Relaxed structures from a DFT study of Sb on Si's site in SiO2 (P3221)

They can include metastable forms and reference structures, such as a clean host or a free molecule. Learned potentials proposed many of the starting structures, and made any amorphous part.

A periodic cell (O96SbSi47, charge +1), relaxed in r2SCAN:
144
Lattice="-12.2978 4.2601 0 -2.4596 -12.7802 0 7.3787 4.2601 10.8319" pbc="T T T"
Si -8.469 -6.269 0.013
Sb -13.421 -6.194 0.004
Si -11.003 -2.027 0.012
Si -1.166 -2.002 0.001
Si -8.54 2.257 0.01
O -4.576 -10.297 0.624
O -7.01 -6.002 0.633
O -2.158 -6.031 0.596
O -4.622 -1.771 0.635
O -11.998 2.506 0.632
O -7.078 2.507 0.635
O -11.718 -5.873 0.65
O -9.552 -1.772 0.659
O -9.408 -6.815 1.23
O -4.584 -6.753 1.193
O -12.013 -2.545 1.166
O -7.079 -2.502 1.157
O -2.165 -2.491 1.174
O -9.542 1.757 1.173
O -4.598 1.798 1.161
O -2.18 -11.112 1.381
Si -6.049 -6.52 1.828
Si -1.18 -6.541 1.782
Si -8.529 -2.258 1.813
Si -3.635 -2.283 1.808
Si -11.011 1.987 1.802
Si -6.067 2.009 1.798
Si -3.721 -10.786 1.897
Si -10.837 -6.542 1.895
O -1.711 -7.956 2.383
O -11.578 -7.881 2.379
O -6.583 -7.911 2.443
O -4.143 -3.675 2.447
O 0.752 -3.654 2.436
O -6.579 0.62 2.433
O -9.037 -3.647 2.461
O -1.786 0.608 2.481
O -3.624 -9.643 3.018
O -6.009 -5.419 3.008
O -1.111 -5.438 2.961
O -3.605 -1.186 3
O -8.453 -1.138 2.976
O 1.346 -1.139 2.955
O -6.016 3.128 2.962
O -10.824 -5.46 3.075
Si -7.532 -8.515 3.607
Si -2.628 -8.508 3.607
Si -5.075 -4.262 3.633
Si -0.177 -4.282 3.602
Si -7.511 0.011 3.606
Si -10.024 4.273 3.587
Si -9.922 -4.249 3.666
Si -2.692 -0.038 3.659
O -8.475 -7.36 4.229
O -3.518 -7.318 4.21
O -8.446 1.163 4.241
O 1.351 1.162 4.231
O -10.893 -3.125 4.281
O -6.007 -3.105 4.26
O -1.108 -3.136 4.252
O -3.617 1.112 4.299
O -9.057 3.676 4.726
O -1.689 -9.128 4.762
O -4.153 -4.86 4.822
O 0.766 -4.89 4.764
O -8.971 -4.838 4.827
O -6.571 -0.596 4.774
O -1.711 -0.636 4.79
O -4.147 3.642 4.778
Si -8.512 -6.267 5.422
Si -3.599 -6.25 5.42
Si 1.307 -6.253 5.43
Si -6.063 -1.982 5.42
Si -1.147 -2.012 5.413
Si -8.525 2.303 5.383
Si -3.64 2.26 5.439
Si 1.291 2.267 5.414
O 0.322 -1.754 6.026
O 2.754 2.499 6.048
O -7.064 2.598 6.003
O -7.041 -6.091 6.052
O -2.146 -6.003 6.07
O -4.601 -1.766 6.078
O -9.539 -1.719 6.085
O -2.173 2.478 6.067
O -4.583 -6.844 6.561
O 0.31 -6.768 6.592
O -7.069 -2.461 6.595
O -2.122 -2.502 6.608
O 2.788 -2.453 6.568
O -4.638 1.786 6.619
O 0.289 1.759 6.575
O -7.075 6.022 6.57
Si -6.046 -6.629 7.196
Si -1.148 -6.52 7.232
Si -8.535 -2.255 7.227
Si -3.589 -2.282 7.223
Si 1.319 -2.237 7.204
Si -1.166 1.986 7.234
Si 3.762 1.999 7.21
Si -6.115 2.058 7.189
O -6.726 0.666 7.75
O -4.09 -3.698 7.831
O 0.804 -3.63 7.838
O -1.687 -7.901 7.864
O -9.044 -3.643 7.862
O -1.684 0.595 7.878
O 3.243 0.617 7.858
O -4.138 4.791 7.853
O -5.957 -5.513 8.368
O -1.063 -5.402 8.398
O 3.832 -5.428 8.445
O -3.552 -1.197 8.434
O 1.365 -1.127 8.38
O -6.067 3.109 8.412
O -1.095 3.109 8.396
O 3.83 3.119 8.375
Si -7.656 0.126 8.936
Si 2.308 -8.524 9.019
Si -5.024 -4.36 8.953
Si -0.116 -4.252 9.012
Si -2.603 -0.03 9.049
Si 2.286 0.031 9.022
Si -5.092 4.233 9.038
Si -0.165 4.267 9.029
O -6.081 -3.192 9.471
O 3.71 -3.018 9.603
O 1.343 1.189 9.629
O 1.378 -7.374 9.661
O -1.053 -3.118 9.676
O -3.556 1.103 9.687
O -6.003 5.406 9.664
O -1.106 5.428 9.651
O -4.165 -4.857 10.22
O 0.842 -4.858 10.168
O -1.676 -0.642 10.226
O 3.199 -0.55 10.23
O -6.633 -0.312 10.173
O -4.165 3.61 10.204
O 5.705 3.648 10.189
O 0.763 3.674 10.213
Si 1.32 -6.25 10.816
Si 3.732 -1.944 10.83
Si 1.292 2.278 10.825

A periodic cell (O96SbSi47, net moment 1 μB), relaxed in r2SCAN:
144
Lattice="-12.2978 4.2601 0 -2.4596 -12.7802 0 7.3787 4.2601 10.8319" pbc="T T T"
Si -6.02 -10.51 0.004
Si -8.474 -6.265 0.002
Si -6.088 -1.978 0.003
Si -1.188 -2 0.012
Si -8.551 2.281 0.003
Sb -13.618 -5.98 0.056
O -7.015 -5.985 0.627
O -2.149 -6.005 0.612
O -11.777 -5.908 0.564
O -12.003 2.459 0.604
O -7.079 2.518 0.62
O -4.552 -10.352 0.675
O -4.631 -1.765 0.661
O -9.578 -1.72 0.667
O -12.017 -2.565 1.145
O -4.601 1.804 1.15
O -9.434 -6.8 1.196
O -4.582 -6.764 1.155
O -7.103 -2.475 1.155
O -2.172 -2.461 1.212
O -9.536 1.77 1.18
O -2.192 -11.367 1.467
Si -10.907 -6.513 1.792
Si -6.044 -6.53 1.796
Si -1.172 -6.54 1.782
Si -3.651 -2.293 1.833
Si -8.553 -2.222 1.811
Si -11.013 1.995 1.789
Si -6.069 2.02 1.78
Si -3.676 -10.896 1.936
O -11.585 -7.865 2.346
O -6.59 -7.924 2.393
O -1.746 -7.934 2.386
O -4.145 -3.714 2.422
O 0.774 -3.65 2.442
O -9.052 -3.618 2.446
O -6.58 0.628 2.413
O -1.893 0.565 2.533
O 1.305 -1.119 2.928
O -3.591 -9.702 3.031
O -5.995 -5.456 3.002
O -10.856 -5.442 3.002
O -1.078 -5.445 2.965
O -8.47 -1.102 2.975
O -6.015 3.131 2.953
O -3.667 -1.243 3.066
Si -10.065 4.317 3.52
Si -7.517 -8.514 3.579
Si -2.644 -8.527 3.608
Si -9.953 -4.257 3.622
Si -5.068 -4.292 3.621
Si -0.155 -4.281 3.603
Si -7.5 0.028 3.6
Si -2.761 -0.082 3.718
O -8.431 -7.355 4.228
O -3.551 -7.362 4.247
O -5.997 -3.13 4.238
O -1.103 -3.145 4.243
O 1.323 1.195 4.207
O -10.91 -3.127 4.257
O -8.394 1.197 4.259
O -3.684 1.063 4.367
O -6.548 -0.618 4.732
O -4.094 3.644 4.719
O -9.112 3.716 4.667
O -1.665 -9.093 4.762
O -4.141 -4.881 4.808
O 0.784 -4.887 4.77
O -8.999 -4.849 4.783
O -1.765 -0.673 4.841
Si -8.518 2.39 5.341
Si -8.505 -6.252 5.407
Si -3.616 -6.269 5.44
Si 1.316 -6.265 5.417
Si -1.174 -2.052 5.432
Si -6.047 -1.999 5.393
Si -3.644 2.273 5.436
Si 1.303 2.29 5.393
O -7.06 2.833 5.899
O 0.294 -1.776 6.038
O 2.772 2.506 6.021
O -7.05 -6.035 6.062
O -2.158 -6.017 6.08
O -4.589 -1.779 6.051
O -9.53 -1.748 6.068
O -2.171 2.468 6.059
O 2.801 -2.366 6.535
O -4.613 -6.807 6.597
O 0.311 -6.779 6.57
O -2.143 -2.595 6.602
O -7.06 -2.478 6.557
O 0.31 1.795 6.566
O -4.673 1.897 6.618
O -7.066 6.034 6.559
Si -6.18 2.19 7.09
Si -6.074 -6.557 7.238
Si -1.134 -6.512 7.231
Si -3.602 -2.296 7.227
Si -8.509 -2.248 7.219
Si 1.336 -2.218 7.191
Si -1.148 2.002 7.223
Si 3.771 2.02 7.195
O -6.956 0.824 7.437
O 0.875 -3.622 7.847
O -1.671 -7.883 7.882
O -4.154 -3.664 7.871
O -9.022 -3.628 7.872
O -1.627 0.608 7.873
O 3.244 0.646 7.853
O -4.189 4.853 7.872
O -6.002 -5.45 8.407
O -1.007 -5.387 8.383
O 3.873 -5.389 8.393
O -3.497 -1.159 8.367
O 1.361 -1.103 8.362
O -6.126 3.145 8.391
O -1.09 3.134 8.378
O 3.836 3.148 8.351
Si -7.542 0.17 8.781
Si 2.319 -8.507 9.017
Si -5.107 -4.262 9.033
Si -0.058 -4.245 9.015
Si -2.574 -0.016 9.027
Si 2.301 0.033 9.014
Si -5.141 4.254 9.037
Si -0.163 4.281 9.032
O -6.1 -3.126 9.593
O 3.815 -3.088 9.626
O -6.199 -0.214 9.607
O 1.39 -7.357 9.659
O -1.006 -3.115 9.665
O -3.495 1.146 9.655
O 1.365 1.177 9.657
O -6.076 5.396 9.684
O -1.109 5.425 9.664
O -4.173 -4.851 10.217
O 0.891 -4.852 10.179
O -1.655 -0.633 10.204
O 3.229 -0.592 10.184
O -4.216 3.608 10.193
O 5.683 3.644 10.197
O 0.771 3.671 10.202
Si 3.766 -1.979 10.804
Si -3.636 2.242 10.826

A periodic cell (O96SbSi47, charge -1), relaxed in r2SCAN:
144
Lattice="-12.2978 4.2601 0 -2.4596 -12.7802 0 7.3787 4.2601 10.8319" pbc="T T T"
Si -6.003 -10.452 0.034
Sb -13.757 -6.768 0.023
Si -1.151 -1.989 0.011
Si -8.539 -6.283 0.053
O -11.976 -6.138 0.604
O -2.181 -6.022 0.578
O -9.58 -1.816 0.64
O -7.054 2.571 0.61
O -4.562 -10.194 0.704
O -7.072 -6.025 0.679
O -4.642 -1.752 0.663
O -12.005 2.511 0.68
O -12.046 -2.57 1.136
O -7.1 -2.52 1.136
O -9.508 1.864 1.127
O -9.509 -6.793 1.234
O -4.621 -6.773 1.158
O -2.174 -2.464 1.164
O -4.598 1.829 1.16
Si -11.017 -6.558 1.801
Si -6.065 -6.539 1.832
Si -1.21 -6.544 1.763
Si -8.552 -2.285 1.794
Si -3.628 -2.256 1.819
Si -10.959 2.013 1.804
Si -6.073 2.039 1.779
O -2.162 -10.548 1.925
Si -3.737 -10.559 2.07
O -1.801 -7.865 2.447
O -4.12 -3.661 2.438
O -11.41 0.577 2.39
O -6.606 0.639 2.387
O -11.503 -7.937 2.504
O -6.605 -7.91 2.489
O -9.059 -3.662 2.454
O -1.871 0.775 2.5
O -1.082 -5.37 2.877
O -8.441 -1.153 2.944
O -10.942 -5.429 2.971
O -5.969 -5.431 3.005
O -3.568 -1.161 3.008
O 1.382 -1.171 3.009
O -6.025 3.116 2.982
O -3.986 -9.408 3.196
Si -0.116 -4.26 3.523
Si -7.548 -8.531 3.645
Si -2.725 -8.469 3.628
Si -10.014 -4.284 3.601
Si -5.06 -4.25 3.616
Si -7.495 -0.007 3.576
Si -2.678 0.021 3.656
Si -9.975 4.232 3.664
O -1.003 -3.044 4.101
O -10.958 -3.134 4.227
O -6.022 -3.091 4.184
O -8.45 1.105 4.246
O -8.492 -7.391 4.285
O -3.467 -7.2 4.279
O -3.658 1.065 4.395
O 1.395 1.072 4.374
O -1.769 -9.177 4.73
O 0.745 -4.891 4.736
O -6.518 -0.599 4.722
O -1.612 -0.567 4.718
O -9.066 -4.875 4.773
O -4.151 -4.779 4.842
O -9.019 3.597 4.804
O -4.188 3.612 4.826
Si -1.062 -1.963 5.302
Si -8.549 -6.253 5.429
Si 1.275 -6.269 5.383
Si -6.053 -2.002 5.382
Si -8.504 2.209 5.426
Si 1.28 2.279 5.428
Si -3.593 -6.155 5.476
Si -3.645 2.248 5.495
O -9.567 -1.759 6.013
O 0.396 -1.753 5.963
O -7.083 -6.035 6.059
O -2.147 -5.917 6.144
O -4.596 -1.859 6.054
O -7.04 2.428 6.057
O -2.166 2.483 6.089
O 2.736 2.587 6.068
O -2.054 -2.495 6.435
O -7.124 -2.487 6.478
O -4.61 -6.787 6.562
O 0.291 -6.764 6.565
O 2.797 -2.547 6.599
O 0.309 1.811 6.635
O -7.1 6.068 6.602
O -4.593 1.786 6.715
Si -3.501 -2.373 7.137
Si -6.063 -6.536 7.212
Si 1.324 -2.256 7.188
Si -8.55 -2.247 7.172
Si 3.733 2.063 7.228
Si -1.141 -6.503 7.256
Si -6.088 1.976 7.284
Si -1.159 2.014 7.263
O -3.762 -3.903 7.625
O -9.055 -3.635 7.832
O 0.745 -3.612 7.839
O -1.681 -7.901 7.854
O -6.591 0.599 7.932
O -1.632 0.624 7.916
O 3.224 0.669 7.859
O -4.147 4.877 7.876
O -5.912 -5.395 8.332
O 3.785 -5.387 8.325
O -3.382 -1.263 8.306
O 1.365 -1.114 8.333
O -6.082 3.151 8.394
O -1.12 3.152 8.414
O 3.805 3.173 8.405
O -1.01 -5.449 8.47
Si -4.874 -4.22 8.772
Si 2.327 -8.485 9.025
O -5.588 -2.822 8.959
Si -2.587 -0.073 9.024
Si 2.288 0.023 9.006
Si -5.084 4.243 9.032
Si -0.161 4.29 9.031
Si -0.115 -4.243 9.054
Si -7.576 -0.029 9.066
O 3.756 -3.094 9.604
O 1.355 1.173 9.647
O 1.45 -7.318 9.705
O -1.075 -3.132 9.709
O -3.57 1.047 9.653
O -5.987 5.395 9.703
O -1.071 5.466 9.651
O -4.115 -4.792 10.111
O 0.873 -4.809 10.2
O -1.674 -0.641 10.233
O 3.194 -0.608 10.184
O -4.15 3.563 10.158
O 5.726 3.64 10.163
O 0.768 3.668 10.202
O -6.774 -0.656 10.287
Si 3.728 -2.009 10.795
Si -3.651 2.172 10.811
Si 1.287 2.273 10.827
Si -1.137 6.62 10.783
